Relaxed point defects in Zr4InRh (P4/mmm)

Each is one defect in a periodic cell, named by the atoms that it adds and removes. Nearby atoms may have rearranged, and its site needn't be the most stable one. Unless it was free, the lattice is the bulk crystal's, which may come from another functional.

One In vacancy (In9Rh10Zr40, net moment 2.5 μB), relaxed in r2SCAN:
59
Lattice="-4.4875 0 -12.3555 13.4624 -4.4875 12.3555 -17.9499 -4.4875 -12.3555" pbc="T T T"
Zr -20.188 -4.486 -20.27
Rh -17.961 -4.483 -18.546
Zr -15.71 -4.489 -16.809
Zr -11.22 -6.732 -14.587
In -17.948 -4.487 -14.582
In -13.467 -4.49 -14.59
Zr -11.216 -2.242 -14.59
Zr -11.207 -4.495 -12.35
Zr -6.731 -4.487 -12.35
Zr -8.97 -2.236 -12.352
Zr -8.969 -6.742 -12.334
Zr -15.715 -4.489 -12.333
Zr -11.24 -6.709 -10.12
Zr -6.71 -6.712 -10.117
In -13.472 -4.486 -10.113
In -8.976 -4.499 -10.113
In -4.488 -4.477 -10.113
Zr -6.756 -2.265 -10.119
Zr -8.979 -6.724 -7.911
Zr -4.484 -6.72 -7.909
Zr -11.228 -4.484 -7.907
Zr -6.732 -4.489 -7.911
Zr -2.234 -4.492 -7.907
Zr -8.977 -2.254 -7.906
Zr -4.488 -2.252 -7.909
Zr -0.002 -2.244 -7.915
Rh -11.219 -6.732 -6.2
Rh -6.733 -6.734 -6.204
Rh -2.246 -6.731 -6.16
Rh -8.978 -4.5 -6.181
Rh -4.483 -4.473 -6.182
Rh 0.009 -4.493 -6.18
Rh -6.729 -2.242 -6.195
Rh -2.244 -2.241 -6.202
Zr -8.973 -6.734 -4.452
Zr -4.494 -6.732 -4.452
Zr -2.241 -4.48 -4.45
Zr 2.246 -4.484 -4.454
Zr -4.486 -2.239 -4.451
Zr 0.002 -2.24 -4.453
Zr 0.004 -6.735 -4.446
Zr -6.727 -4.488 -4.448
Zr -2.242 -6.731 -2.238
In -4.483 -4.494 -2.236
In -0.003 -4.482 -2.236
In 4.493 -4.484 -2.237
Zr -2.244 -2.241 -2.232
Zr 2.246 -2.246 -2.232
Zr -0.007 -6.74 0.003
Zr 2.233 -4.481 0.004
Zr 6.742 -4.485 0.02
Zr -0.004 -2.233 0.021
Zr 4.488 -2.244 0.005
Zr 2.243 -6.732 2.236
In 4.497 -4.489 2.242
Zr 2.264 -2.266 2.236
Zr 6.72 -4.49 4.445
Rh 8.974 -4.487 6.115
Zr 11.218 -4.489 7.895
